Relaxed point defects in Li2TaNbO6 (R3)

Each is one defect in a periodic cell, named by the atoms that it adds and removes. Nearby atoms may have rearranged, and its site needn't be the most stable one. Unless it was free, the lattice is the bulk crystal's, which may come from another functional.

One interstitial Cl atom (ClLi16Nb8O48Ta8, charge +3), loosely relaxed in HSE06:
81
Lattice="-5.1363 -8.8963 0 -10.2726 0 0 -5.1363 -2.9654 -9.2268" pbc="T T T"
Li -15.401 -3.057 -9.14
Li -13.04 -7.644 -8.708
Ta -15.374 -5.951 -8.552
Ta -12.802 -10.461 -8.505
Ta -17.954 -10.364 -8.522
Ta -10.182 -5.954 -8.484
O -10.944 -4.422 -7.698
O -11.169 -10.624 -7.557
O -16.281 -10.533 -7.625
O -8.333 -8.854 -7.622
O -16.411 -7.234 -7.593
O -11.306 -7.248 -7.639
O -13.747 -6.197 -7.595
O -8.583 -6.097 -7.562
O -5.687 -4.404 -7.646
O -8.696 -2.888 -7.582
O -13.77 -2.817 -7.577
O -13.445 -8.96 -7.531
Li -7.578 -4.423 -7.148
Li -10.279 -8.901 -6.979
Li -15.344 -8.834 -6.997
Li -12.816 -4.509 -7.013
Nb -10.34 -2.872 -6.328
Nb -7.68 -7.383 -6.212
Nb -5.045 -2.977 -6.216
Nb -12.808 -7.431 -6.147
O -9.414 -4.387 -5.353
O -14.798 -10.34 -5.304
O -17.005 -8.769 -5.287
O -11.798 -8.753 -5.27
O -14.52 -7.65 -5.35
O -9.336 -7.629 -5.309
O -14.405 -4.326 -5.26
O -6.77 -3.256 -5.348
O -11.926 -3.21 -5.327
O -9.594 -10.354 -5.248
O -12.194 -5.909 -5.235
O -7.043 -5.881 -5.228
Li -12.799 -10.414 -4.813
Li -15.351 -5.98 -4.714
Li -10.357 -6.018 -4.581
Li -12.845 -1.529 -4.572
Ta -7.968 -4.352 -4.203
Ta -15.519 -8.85 -4.006
Ta -10.198 -8.895 -3.928
Ta -12.805 -4.422 -3.928
O -8.398 -2.743 -3.268
O -5.788 -7.294 -3.066
O -13.78 -8.855 -3.043
O -10.836 -7.341 -3.021
O -13.9 -5.724 -2.983
O -11.203 -4.664 -2.963
O -3.176 -2.899 -3.032
O -11.235 -1.292 -2.981
O -6.14 -1.275 -2.993
O -8.602 -9.101 -2.947
O -8.634 -5.645 -2.932
O -6.232 -4.4 -2.659
Li -12.706 -7.222 -2.446
Li -10.27 -2.946 -2.384
Li -4.973 -2.737 -2.395
Li -7.676 -7.363 -2.337
Nb -7.838 -1.161 -1.844
Nb -10.224 -5.97 -1.586
Nb -2.515 -1.519 -1.592
Nb -5 -6.09 -1.544
Cl -7.218 -4.082 -1.469
O -6.691 -2.773 -0.83
O -9.286 -1.752 -0.766
O -12.149 -8.858 -0.686
O -9.234 -7.288 -0.663
O -6.687 -6.419 -0.693
O -11.926 -6.183 -0.711
O -11.785 -2.863 -0.694
O -4.219 -1.812 -0.718
O -7.04 -8.986 -0.564
O -14.35 -7.413 -0.65
O -9.584 -4.471 -0.59
O -4.536 -4.506 -0.593
Li -5.097 -0.09 -0.11
Li -12.769 -4.489 -0.02

One interstitial Cl atom (ClLi16Nb8O48Ta8, charge +2, atomic moments summing to 0.9 μB), loosely relaxed in HSE06:
81
Lattice="-5.1363 -8.8963 0 -10.2726 0 0 -5.1363 -2.9654 -9.2268" pbc="T T T"
Li -15.35 -2.984 -9.205
Li -10.257 -3.011 -8.794
Ta -17.964 -10.438 -8.578
Ta -15.396 -5.953 -8.578
Ta -10.256 -5.965 -8.581
Ta -12.837 -10.436 -8.548
O -13.529 -8.891 -7.654
O -8.317 -8.917 -7.658
O -16.374 -7.323 -7.663
O -11.279 -7.281 -7.664
O -8.603 -6.188 -7.671
O -13.842 -2.874 -7.673
O -16.341 -10.664 -7.585
O -11.213 -10.636 -7.614
O -13.768 -6.161 -7.62
O -10.886 -4.46 -7.588
O -5.781 -4.459 -7.625
O -8.695 -2.829 -7.585
Li -10.246 -8.933 -7.178
Li -12.821 -4.481 -7.097
Li -15.439 -8.995 -6.966
Li -7.72 -4.495 -6.984
Nb -12.892 -7.52 -6.34
Nb -7.608 -7.437 -6.332
Nb -5.12 -3.032 -6.252
Nb -10.286 -3.016 -6.165
O -9.572 -10.347 -5.398
O -11.835 -8.804 -5.386
O -9.342 -7.599 -5.39
O -7.06 -5.925 -5.358
O -14.745 -10.389 -5.279
O -16.953 -8.768 -5.33
O -14.473 -7.682 -5.308
O -12.12 -5.992 -5.329
O -14.361 -4.354 -5.322
O -9.266 -4.359 -5.295
O -6.747 -3.245 -5.291
O -11.93 -3.227 -5.248
Li -17.915 -10.395 -4.676
Li -10.191 -5.969 -4.642
Li -5.17 -5.993 -4.581
Li -7.687 -1.533 -4.609
Ta -10.212 -8.827 -4.207
Ta -12.765 -4.717 -4.081
Ta -7.725 -4.519 -3.961
Ta -15.407 -8.943 -3.93
O -6.184 -1.247 -3.078
O -13.778 -9.157 -2.991
O -8.716 -9.193 -3.002
O -10.876 -7.474 -3.029
O -5.789 -7.475 -2.982
O -13.846 -5.844 -3.035
O -8.74 -5.841 -3.037
O -6.142 -4.92 -3.028
O -11.216 -4.715 -3
O -8.305 -2.987 -2.994
O -3.256 -3.045 -2.964
Cl -4.858 -2.835 -2.978
O -11.338 -1.383 -3.04
Li -12.832 -7.489 -2.363
Li -7.692 -7.416 -2.419
Li -10.291 -3.014 -2.413
Li -10.262 -8.955 -1.655
Nb -10.249 -5.964 -1.621
Nb -5.136 -5.987 -1.592
Nb -7.728 -1.549 -1.612
Nb -2.496 -1.442 -1.562
O -12.083 -8.914 -0.717
O -6.98 -8.855 -0.671
O -9.301 -7.394 -0.714
O -14.375 -7.334 -0.707
O -11.902 -6.214 -0.719
O -6.796 -6.2 -0.675
O -9.603 -4.451 -0.694
O -4.486 -4.485 -0.658
O -11.836 -2.85 -0.705
O -6.717 -2.817 -0.658
O -9.379 -1.724 -0.699
O -4.174 -1.586 -0.622
Li -12.841 -4.513 -0.07
Li -7.657 -4.488 -0.08

One interstitial Cl atom (ClLi16Nb8O48Ta8, charge +1), loosely relaxed in HSE06:
81
Lattice="-5.1363 -8.8963 0 -10.2726 0 0 -5.1363 -2.9654 -9.2268" pbc="T T T"
Li -17.962 -7.458 -9.207
Li -15.385 -2.993 -9.141
Li -10.231 -2.955 -9.116
Ta -17.961 -10.406 -8.555
Ta -12.822 -10.387 -8.541
Ta -15.413 -5.967 -8.546
Ta -10.248 -5.961 -8.536
O -11.297 -7.27 -7.659
O -13.748 -6.157 -7.665
O -16.31 -10.608 -7.621
O -11.193 -10.613 -7.602
O -13.509 -8.876 -7.626
O -8.326 -8.898 -7.618
O -16.398 -7.298 -7.619
O -8.616 -6.169 -7.592
O -10.886 -4.429 -7.632
O -5.792 -4.438 -7.644
O -13.835 -2.825 -7.644
O -8.683 -2.821 -7.637
Li -15.415 -8.928 -6.969
Li -10.263 -8.915 -7.011
Li -12.834 -4.456 -7.011
Li -7.696 -4.47 -7.008
Nb -12.858 -7.462 -6.298
Nb -7.685 -7.428 -6.242
Nb -10.272 -2.961 -6.241
Nb -5.109 -3.003 -6.234
O -14.315 -4.409 -5.491
O -11.825 -8.742 -5.381
O -11.897 -3.245 -5.352
O -9.617 -10.361 -5.309
O -14.749 -10.35 -5.294
O -16.991 -8.789 -5.297
O -14.503 -7.646 -5.338
O -9.358 -7.636 -5.331
O -12.137 -5.93 -5.319
O -7.057 -5.918 -5.296
O -9.264 -4.33 -5.317
O -6.757 -3.235 -5.3
Li -15.44 -6.002 -4.655
Li -12.825 -1.56 -4.722
Li -12.795 -10.38 -4.632
Li -10.252 -5.969 -4.62
Ta -15.425 -8.876 -3.961
Ta -10.27 -8.852 -3.998
Ta -12.817 -4.634 -4.029
Ta -7.794 -4.449 -3.983
O -3.013 -2.792 -3.189
O -10.9 -7.332 -3.055
Cl -4.663 -3.486 -3.092
O -6.314 -1.15 -3.109
O -13.824 -9.066 -2.97
O -5.815 -7.381 -3.026
O -13.788 -5.921 -3.028
O -8.711 -5.79 -3.02
O -11.227 -4.678 -3.024
O -6.129 -4.715 -2.983
O -8.374 -2.937 -3.008
O -11.235 -1.325 -2.986
O -8.745 -9.156 -2.905
Li -12.772 -7.476 -2.362
Li -7.721 -7.396 -2.352
Li -10.309 -3.03 -2.375
Li -5.27 -1.85 -1.85
Nb -10.269 -5.96 -1.615
Nb -5.097 -6.005 -1.566
Nb -7.814 -1.447 -1.64
Nb -2.429 -1.439 -1.593
O -12.176 -8.865 -0.702
O -6.977 -8.821 -0.686
O -14.411 -7.342 -0.67
O -9.252 -7.277 -0.692
O -11.925 -6.174 -0.704
O -6.779 -6.166 -0.692
O -9.622 -4.409 -0.719
O -11.822 -2.862 -0.707
O -6.615 -2.701 -0.75
O -9.403 -1.696 -0.682
O -4.471 -4.548 -0.552
O -4.062 -1.723 -0.585
Li -7.664 -4.412 -0.101

One interstitial Cl atom (ClLi16Nb8O48Ta8, atomic moments summing to 0.9 μB), loosely relaxed in HSE06:
81
Lattice="-5.1363 -8.8963 0 -10.2726 0 0 -5.1363 -2.9654 -9.2268" pbc="T T T"
O -15.527 -7.946 -9.146
Li -12.373 -7.574 -8.951
Ta -17.978 -10.379 -8.597
Ta -12.795 -10.4 -8.578
Ta -15.368 -5.906 -8.554
Ta -10.209 -5.869 -8.545
O -16.316 -10.537 -7.679
O -8.275 -8.813 -7.671
O -5.752 -4.387 -7.656
O -8.7 -2.794 -7.663
O -11.169 -10.591 -7.625
O -13.363 -8.847 -7.646
O -11.188 -7.212 -7.585
O -13.737 -6.14 -7.61
O -8.613 -6.084 -7.593
O -10.913 -4.365 -7.649
O -13.814 -2.802 -7.64
Li -15.356 -8.79 -7.277
O -16.41 -6.99 -7.329
Li -10.217 -8.871 -6.981
Li -12.813 -4.434 -7.004
Li -7.67 -4.438 -6.959
Nb -5.114 -2.972 -6.254
Nb -10.263 -2.905 -6.265
Nb -12.802 -7.403 -6.202
Nb -7.675 -7.412 -6.225
O -6.755 -3.214 -5.352
O -14.745 -10.293 -5.333
O -9.592 -10.337 -5.316
O -11.837 -8.763 -5.304
O -16.992 -8.742 -5.272
O -14.464 -7.603 -5.316
O -9.396 -7.643 -5.33
O -12.137 -5.878 -5.286
O -14.372 -4.296 -5.321
O -9.272 -4.234 -5.35
O -11.904 -3.165 -5.31
O -7.1 -5.858 -5.244
Li -10.194 -5.924 -4.723
Li -5.148 -5.918 -4.651
Li -12.805 -1.484 -4.608
Li -7.682 -1.519 -4.636
Ta -15.386 -8.863 -3.969
Ta -10.224 -8.922 -3.983
Ta -7.724 -4.465 -3.963
Ta -12.825 -4.434 -3.957
O -8.793 -5.848 -3.196
O -8.327 -2.806 -3.182
O -13.854 -5.759 -3.055
O -13.767 -9.054 -3.002
O -8.61 -9.102 -3.008
O -10.958 -7.434 -3.004
O -5.778 -7.351 -3.047
O -11.206 -4.637 -2.953
O -6.114 -4.64 -2.973
O -3.197 -2.924 -3.019
O -11.255 -1.31 -3.047
O -6.102 -1.328 -3.035
Li -10.27 -2.888 -2.603
Li -12.88 -7.407 -2.393
Li -7.705 -7.389 -2.429
Li -5.136 -2.964 -2.342
Nb -10.361 -6.072 -1.695
Nb -7.662 -1.455 -1.654
Nb -5.096 -5.929 -1.646
Nb -2.508 -1.48 -1.638
Cl -8.814 -4.286 -1.125
O -12.114 -6.294 -0.9
O -9.222 -7.281 -0.769
O -12.156 -8.873 -0.689
O -7.005 -8.87 -0.693
O -14.45 -7.291 -0.69
O -6.73 -6.204 -0.703
O -4.48 -4.403 -0.691
O -11.758 -2.818 -0.722
O -6.615 -2.746 -0.709
O -4.148 -1.688 -0.694
O -9.309 -1.645 -0.676
Li -12.804 -4.496 -0.129
Li -10.24 -0.009 -0.011
Li -5.109 -0.008 -0.004

One interstitial Cl atom (ClLi16Nb8O48Ta8, charge -1), loosely relaxed in HSE06:
81
Lattice="-5.1363 -8.8963 0 -10.2726 0 0 -5.1363 -2.9654 -9.2268" pbc="T T T"
Li -10.288 -11.851 -9.224
Li -17.619 -7.515 -8.887
Ta -17.945 -10.392 -8.564
Ta -12.864 -10.383 -8.616
Ta -10.265 -5.944 -8.555
Ta -15.341 -5.879 -8.537
O -11.187 -10.561 -7.707
O -13.369 -8.797 -7.689
O -8.285 -8.83 -7.651
O -8.588 -6.164 -7.668
O -10.918 -4.389 -7.66
O -8.707 -2.81 -7.65
O -16.337 -10.58 -7.587
Li -10.288 -8.773 -7.556
O -16.332 -7.209 -7.586
O -13.74 -6.079 -7.58
O -5.773 -4.377 -7.628
O -13.833 -2.786 -7.625
O -11.19 -6.996 -7.197
Li -15.337 -8.865 -6.975
Li -7.696 -4.434 -7.031
Li -12.821 -4.43 -6.874
Nb -5.144 -2.889 -6.253
Nb -12.8 -7.391 -6.209
Nb -7.709 -7.399 -6.19
Nb -10.283 -2.988 -6.238
O -14.568 -7.696 -5.39
O -14.764 -10.357 -5.305
O -9.649 -10.26 -5.336
O -17.023 -8.77 -5.308
O -9.328 -7.557 -5.254
O -7.013 -5.869 -5.296
O -9.243 -4.31 -5.317
O -14.434 -4.208 -5.309
O -11.898 -3.261 -5.315
O -6.794 -3.143 -5.314
O -11.904 -8.729 -5.212
O -12.318 -5.838 -5.196
Li -15.336 -5.952 -4.786
Li -12.831 -1.548 -4.707
Li -12.856 -10.366 -4.598
Li -10.355 -5.873 -4.625
Ta -15.401 -8.882 -3.979
Ta -7.697 -4.421 -3.953
Ta -10.273 -8.854 -3.948
Ta -12.943 -4.472 -3.847
O -14.032 -5.993 -3.303
O -3.216 -2.693 -3.296
O -13.782 -9.088 -3.021
O -8.67 -9.024 -2.957
O -5.86 -7.433 -3.009
O -10.941 -7.336 -3.022
O -8.702 -5.746 -3.032
O -11.236 -4.658 -3.004
O -8.353 -2.908 -3.019
O -11.25 -1.331 -3.031
O -6.134 -1.295 -3.014
O -6.081 -4.589 -2.945
Li -12.878 -7.423 -2.456
Li -5.108 -2.834 -2.511
Li -7.732 -7.403 -2.406
Li -10.279 -2.962 -2.353
Nb -5.195 -5.995 -1.678
Nb -2.528 -1.49 -1.687
Nb -10.238 -5.918 -1.632
Nb -7.692 -1.455 -1.627
Cl -3.391 -4.413 -1.429
O -6.971 -6.385 -0.925
O -7.084 -8.933 -0.667
O -12.168 -8.824 -0.703
O -14.377 -7.252 -0.733
O -9.339 -7.3 -0.677
O -9.589 -4.386 -0.699
O -11.727 -2.737 -0.714
O -6.73 -2.741 -0.655
O -4.217 -1.798 -0.738
O -9.329 -1.642 -0.682
O -11.82 -6.18 -0.626
Li -7.555 -4.559 -0.171
O -5.388 -4.809 -0.076
Li -5.112 -0.061 -0.003

One interstitial S atom (Li16Nb8O48STa8, charge -2), loosely relaxed in r2SCAN:
81
Lattice="-5.1363 -8.8963 0 -10.2726 0 0 -5.1363 -2.9654 -9.2268" pbc="T T T"
Li -5.141 -2.977 -9.154
O -15.719 -7.929 -9.116
Li -12.475 -7.543 -8.929
Ta -17.952 -10.397 -8.651
Ta -15.312 -6.016 -8.66
Ta -12.828 -10.4 -8.575
Ta -10.18 -5.903 -8.532
O -16.281 -10.582 -7.721
O -8.177 -8.787 -7.7
O -13.66 -6.159 -7.668
O -5.728 -4.383 -7.684
O -11.179 -10.571 -7.626
O -13.428 -8.849 -7.638
O -11.159 -7.265 -7.603
O -8.561 -6.043 -7.579
O -10.903 -4.398 -7.615
O -13.782 -2.789 -7.626
O -8.646 -2.829 -7.594
Li -15.445 -8.792 -7.366
O -16.289 -6.882 -7.177
Li -12.826 -4.434 -7.036
Li -10.132 -8.902 -6.939
Li -7.591 -4.466 -6.863
Nb -5.149 -3.031 -6.293
Nb -12.813 -7.4 -6.202
Nb -7.635 -7.359 -6.205
Nb -10.267 -2.916 -6.248
O -14.758 -10.252 -5.366
O -9.392 -7.665 -5.388
O -9.604 -10.35 -5.339
O -11.855 -8.791 -5.309
O -16.986 -8.738 -5.257
O -14.453 -7.552 -5.266
O -12.117 -5.871 -5.311
O -14.381 -4.359 -5.343
O -6.766 -3.257 -5.338
O -11.941 -3.136 -5.315
O -9.336 -4.221 -5.21
O -7.176 -5.81 -5.135
Li -12.813 -10.444 -4.82
Li -5.232 -5.885 -4.658
Li -7.707 -10.35 -4.638
Li -10.206 -6.004 -4.636
Ta -15.373 -8.85 -3.953
Ta -10.238 -8.928 -3.978
Ta -12.869 -4.443 -3.972
Ta -7.808 -4.429 -3.775
O -8.304 -2.566 -3.377
O -8.804 -5.994 -3.187
O -10.933 -7.421 -3.056
O -13.859 -5.785 -3.053
O -11.232 -1.328 -3.055
O -8.57 -9.101 -3.042
O -13.78 -8.987 -2.958
O -5.816 -7.339 -3.032
O -11.243 -4.657 -3.001
O -6.088 -4.595 -2.965
O -3.226 -2.927 -3.018
O -6.043 -1.321 -2.975
Li -10.338 -2.954 -2.712
Li -12.782 -7.444 -2.412
Li -7.723 -7.428 -2.42
Li -5.128 -2.935 -2.292
Nb -7.735 -1.558 -1.66
Nb -10.298 -5.978 -1.635
Nb -5.098 -5.93 -1.626
Nb -2.514 -1.462 -1.644
S -8.732 -4.185 -1.365
O -12.144 -6.355 -0.971
O -12.179 -8.919 -0.71
O -6.995 -8.833 -0.706
O -9.239 -7.32 -0.717
O -6.734 -6.167 -0.667
O -4.416 -4.393 -0.685
O -11.768 -2.802 -0.736
O -6.537 -2.735 -0.688
O -4.141 -1.656 -0.67
O -14.499 -7.3 -0.637
O -9.344 -1.532 -0.614
Li -12.67 -4.595 -0.127
Li -5.175 -0.028 -0.053

One interstitial S atom (Li16Nb8O48STa8), loosely relaxed in r2SCAN:
81
Lattice="-5.1363 -8.8963 0 -10.2726 0 0 -5.1363 -2.9654 -9.2268" pbc="T T T"
Li -7.685 -7.387 -9.2
Li -10.227 -2.957 -9.202
Li -5.174 -2.99 -9.141
Ta -12.812 -10.374 -8.552
Ta -10.257 -5.861 -8.603
Ta -17.98 -10.382 -8.524
Ta -15.401 -5.953 -8.51
O -11.273 -7.263 -7.653
O -16.332 -10.555 -7.575
O -11.183 -10.579 -7.595
O -13.517 -8.858 -7.612
O -8.389 -8.887 -7.583
O -16.391 -7.3 -7.606
O -8.627 -6.211 -7.622
O -13.74 -6.1 -7.601
O -10.957 -4.407 -7.637
O -5.796 -4.412 -7.598
O -13.813 -2.812 -7.569
O -8.681 -2.814 -7.599
Li -7.72 -4.502 -7.076
Li -12.812 -4.443 -6.954
Li -15.386 -8.889 -6.942
Li -10.296 -8.889 -6.936
Nb -12.811 -7.447 -6.264
Nb -10.229 -2.998 -6.267
Nb -7.715 -7.428 -6.223
Nb -5.17 -2.979 -6.193
O -11.91 -3.323 -5.455
O -9.649 -10.307 -5.305
O -16.977 -8.813 -5.286
O -11.822 -8.76 -5.302
O -14.506 -7.64 -5.33
O -9.358 -7.622 -5.27
O -7.04 -5.89 -5.336
O -9.288 -4.388 -5.322
O -14.425 -4.309 -5.259
O -6.815 -3.172 -5.26
Li -17.995 -10.465 -5.152
O -14.743 -10.375 -5.245
O -12.172 -5.928 -5.249
Li -10.293 -5.994 -4.576
Li -15.41 -5.947 -4.627
Li -7.672 -1.483 -4.562
Ta -15.391 -8.932 -3.971
Ta -12.799 -4.508 -3.977
Ta -7.79 -4.515 -3.969
Ta -10.259 -8.892 -3.897
O -2.8 -2.52 -3.537
O -13.865 -5.962 -3.058
O -6.153 -4.819 -3.052
O -13.712 -9.059 -3.011
O -10.949 -7.354 -3
O -5.87 -7.428 -3.013
O -8.76 -5.828 -3.005
O -11.2 -4.622 -2.977
O -8.289 -2.961 -2.971
O -6.18 -1.295 -3.019
O -8.674 -9.037 -2.878
O -11.049 -1.268 -2.806
Li -5.991 -3.065 -2.495
Li -12.801 -7.42 -2.385
Li -7.745 -7.404 -2.279
S -3.822 -3.357 -2.346
Li -10.224 -2.998 -2.258
Nb -5.136 -6.1 -1.711
Nb -2.492 -1.474 -1.656
Nb -10.29 -5.935 -1.577
Nb -7.759 -1.377 -1.589
O -4.479 -4.412 -0.78
O -12.137 -8.804 -0.663
O -14.425 -7.339 -0.65
O -11.969 -6.11 -0.669
O -6.797 -6.141 -0.682
O -9.59 -4.385 -0.68
O -11.761 -2.802 -0.655
O -6.681 -2.776 -0.728
O -7.038 -8.812 -0.647
O -9.292 -7.26 -0.646
O -9.349 -1.658 -0.629
O -4.113 -1.575 -0.424
Li -7.647 -4.439 -0.006

One interstitial S atom (Li16Nb8O48STa8, charge +2), loosely relaxed in r2SCAN:
81
Lattice="-5.1363 -8.8963 0 -10.2726 0 0 -5.1363 -2.9654 -9.2268" pbc="T T T"
Li -15.479 -11.826 -9.158
Li -7.697 -7.378 -9.206
Li -15.371 -2.965 -9.141
Ta -18.003 -10.366 -8.619
Ta -12.836 -10.338 -8.49
Ta -10.318 -5.952 -8.502
Ta -15.409 -5.908 -8.507
O -8.693 -2.856 -7.67
O -16.39 -10.609 -7.591
O -13.577 -8.807 -7.62
O -11.253 -7.366 -7.617
O -16.415 -7.251 -7.614
O -13.741 -6.095 -7.622
O -8.646 -6.142 -7.596
O -10.938 -4.438 -7.579
O -5.795 -4.377 -7.584
O -13.847 -2.752 -7.558
O -11.228 -10.524 -7.522
O -8.341 -8.914 -7.519
Li -15.483 -8.923 -7.058
Li -12.853 -4.406 -7.026
Li -10.229 -8.932 -6.86
Li -7.69 -4.454 -6.879
Nb -12.794 -7.475 -6.316
Nb -7.707 -7.375 -6.21
Nb -10.21 -2.959 -6.227
Nb -5.157 -2.964 -6.166
Li -17.999 -10.351 -5.903
O -14.654 -10.259 -5.44
O -12.068 -5.913 -5.362
O -11.919 -3.212 -5.354
O -11.891 -8.755 -5.277
O -16.903 -8.742 -5.331
O -14.471 -7.478 -5.278
O -7.04 -5.862 -5.277
O -14.38 -4.3 -5.262
O -9.249 -4.316 -5.283
O -6.818 -3.18 -5.261
O -9.638 -10.311 -5.237
O -9.339 -7.658 -5.232
Li -10.183 -5.968 -4.575
Li -5.169 -5.839 -4.584
Li -7.673 -1.519 -4.557
Ta -15.244 -8.751 -4.085
Ta -12.739 -4.682 -4.066
Ta -7.727 -4.456 -3.9
Ta -10.334 -8.863 -3.846
S -12.507 -1.625 -3.546
O -10.942 -1.645 -3.27
O -13.737 -9.102 -3.022
O -5.805 -7.456 -2.987
O -11.06 -7.311 -3.013
O -13.832 -5.789 -3.009
O -8.715 -5.803 -2.983
O -6.045 -4.676 -3
O -11.161 -4.646 -3.027
O -8.368 -2.945 -2.959
O -3.025 -2.948 -3.032
O -6.172 -1.381 -3.006
O -8.914 -8.904 -2.643
Li -12.883 -7.433 -2.315
Li -7.704 -7.356 -2.298
Li -5.211 -2.985 -2.289
Li -10.197 -3.097 -2.219
Nb -10.297 -5.944 -1.598
Nb -5.162 -5.912 -1.592
Nb -7.717 -1.508 -1.586
Nb -2.685 -1.337 -1.279
O -12.193 -8.841 -0.684
O -14.433 -7.284 -0.686
O -11.981 -6.097 -0.672
O -6.822 -6.11 -0.668
O -9.676 -4.362 -0.691
O -4.47 -4.375 -0.702
O -9.394 -1.666 -0.678
O -6.951 -8.726 -0.619
O -9.301 -7.226 -0.608
O -6.747 -2.861 -0.64
O -11.887 -2.757 -0.62
O -4.418 -1.675 -0.645
Li -7.782 -4.443 -0.068

One interstitial S atom (Li16Nb8O48STa8, charge +4), loosely relaxed in r2SCAN:
81
Lattice="-5.1363 -8.8963 0 -10.2726 0 0 -5.1363 -2.9654 -9.2268" pbc="T T T"
Li -15.456 -11.813 -9.15
Li -17.992 -7.494 -9.149
Li -15.34 -2.947 -9.146
Ta -17.975 -10.383 -8.66
Ta -12.837 -10.325 -8.485
Ta -15.367 -5.956 -8.484
Ta -10.317 -5.956 -8.489
O -16.391 -10.621 -7.568
O -11.217 -10.545 -7.557
O -8.284 -8.891 -7.569
O -13.582 -8.823 -7.567
O -11.246 -7.351 -7.568
O -16.363 -7.26 -7.566
O -13.694 -6.068 -7.567
O -8.627 -6.128 -7.595
O -10.938 -4.442 -7.564
O -5.789 -4.406 -7.599
O -8.699 -2.81 -7.599
O -13.838 -2.74 -7.569
Li -10.175 -8.962 -7.028
Li -15.514 -8.949 -7.029
Li -12.83 -4.336 -7.025
Li -7.707 -4.443 -6.849
Nb -12.838 -7.415 -6.352
Nb -7.72 -7.347 -6.211
Nb -10.212 -2.979 -6.214
Nb -5.178 -3.009 -6.206
Li -17.993 -10.358 -6.1
O -9.656 -10.303 -5.312
O -16.935 -8.712 -5.299
O -9.351 -7.667 -5.255
O -7.031 -5.844 -5.271
O -9.252 -4.327 -5.267
O -11.926 -3.226 -5.309
O -6.828 -3.169 -5.272
O -14.804 -10.31 -5.245
O -11.96 -8.794 -5.244
O -14.478 -7.485 -5.249
O -12.081 -5.961 -5.248
O -14.374 -4.274 -5.245
Li -10.151 -5.978 -4.55
Li -5.16 -5.807 -4.548
Li -7.801 -1.568 -4.55
Ta -10.492 -8.907 -4.041
Ta -15.304 -8.699 -4.045
Ta -12.721 -4.635 -4.043
Ta -7.706 -4.447 -3.896
S -2.564 -1.485 -3.84
O -8.509 -9.28 -3.04
O -13.802 -9.106 -2.979
O -10.884 -7.404 -2.983
O -5.815 -7.366 -2.965
O -8.697 -5.794 -2.979
O -13.825 -5.738 -2.981
O -11.175 -4.631 -2.965
O -6.048 -4.638 -2.973
O -8.372 -2.916 -2.977
O -3.119 -2.736 -3.049
O -6.121 -1.362 -2.974
O -11.48 -1.34 -3.045
Li -12.834 -7.415 -2.329
Li -7.668 -7.339 -2.3
Li -10.231 -3.03 -2.302
Li -5.221 -2.978 -2.296
Nb -10.229 -5.941 -1.586
Nb -5.139 -5.889 -1.59
Nb -7.739 -1.509 -1.59
Nb -2.564 -1.485 -1.182
O -12.18 -8.85 -0.7
O -14.418 -7.266 -0.687
O -9.233 -7.304 -0.674
O -11.928 -6.132 -0.704
O -4.464 -4.338 -0.684
O -9.419 -1.699 -0.686
O -6.953 -8.817 -0.578
O -6.803 -6.129 -0.642
O -9.599 -4.393 -0.637
O -11.861 -2.923 -0.583
O -6.707 -2.828 -0.636
O -4.295 -1.614 -0.583
Li -7.702 -4.45 -0.153

One interstitial S atom (Li16Nb8O48STa8, charge +6), loosely relaxed in r2SCAN:
81
Lattice="-5.1363 -8.8963 0 -10.2726 0 0 -5.1363 -2.9654 -9.2268" pbc="T T T"
Ta -17.874 -10.324 -8.614
Ta -12.933 -10.319 -8.605
Ta -15.416 -6.046 -8.611
Ta -10.274 -5.934 -8.423
O -16.268 -10.568 -7.628
O -11.157 -10.427 -7.64
O -8.33 -8.946 -7.569
O -13.526 -8.804 -7.628
O -16.419 -7.326 -7.626
O -13.849 -6.109 -7.571
O -5.94 -4.455 -7.638
O -13.717 -2.921 -7.642
O -8.637 -2.746 -7.579
O -11.301 -7.236 -7.519
O -8.626 -6.184 -7.526
O -10.876 -4.381 -7.53
Li -10.21 -8.757 -7.089
Li -12.741 -4.576 -7.092
Li -7.866 -4.471 -7.102
Li -15.406 -8.903 -6.896
Nb -5.13 -2.97 -6.837
Nb -12.905 -7.501 -6.225
Nb -7.588 -7.419 -6.228
Nb -10.325 -2.864 -6.224
O -14.737 -10.289 -5.276
O -16.955 -8.781 -5.267
O -9.363 -7.75 -5.326
O -14.537 -7.624 -5.272
O -12.293 -5.802 -5.331
O -9.155 -4.238 -5.328
O -11.873 -8.756 -5.205
O -7.016 -5.896 -5.218
O -11.936 -3.131 -5.228
O -4.399 -4.101 -5.11
O -6.493 -3.035 -5.104
O -4.525 -1.752 -5.108
Li -10.273 -5.935 -4.88
Li -12.897 -10.357 -4.618
Li -17.934 -10.346 -4.62
Li -15.396 -5.99 -4.612
S -5.142 -2.964 -4.1
Ta -10.223 -8.791 -3.983
Ta -12.778 -4.541 -3.983
Ta -7.821 -4.459 -3.985
Ta -15.415 -8.897 -3.9
O -5.86 -4.176 -3.18
O -3.727 -2.984 -3.185
O -5.823 -1.733 -3.175
O -13.747 -9.155 -2.974
O -8.638 -9.097 -2.98
O -10.944 -7.392 -2.98
O -5.752 -7.327 -2.978
O -13.839 -5.766 -2.996
O -8.677 -5.785 -2.992
O -11.204 -4.619 -2.987
O -8.342 -2.932 -2.985
O -11.328 -1.329 -2.984
Li -12.84 -7.489 -2.403
Li -7.648 -7.373 -2.391
Li -10.337 -2.941 -2.391
Li -5.132 -2.97 -1.75
Nb -10.272 -5.931 -1.64
Nb -5.052 -5.948 -1.557
Nb -7.76 -1.548 -1.561
Nb -2.59 -1.393 -1.559
Li -15.401 -8.898 -0.765
O -6.793 -6.096 -0.754
O -12.159 -8.859 -0.749
O -7.03 -8.819 -0.651
O -9.281 -7.275 -0.684
O -11.936 -6.111 -0.69
O -9.598 -4.397 -0.69
O -11.862 -2.83 -0.741
O -14.399 -7.284 -0.64
O -4.494 -4.389 -0.609
O -6.688 -2.803 -0.597
O -9.379 -1.685 -0.644
O -4.211 -1.705 -0.603
Li -7.656 -4.44 -0.012
Li -2.604 -4.406 -0.013
Li -5.152 -0.054 -0.004
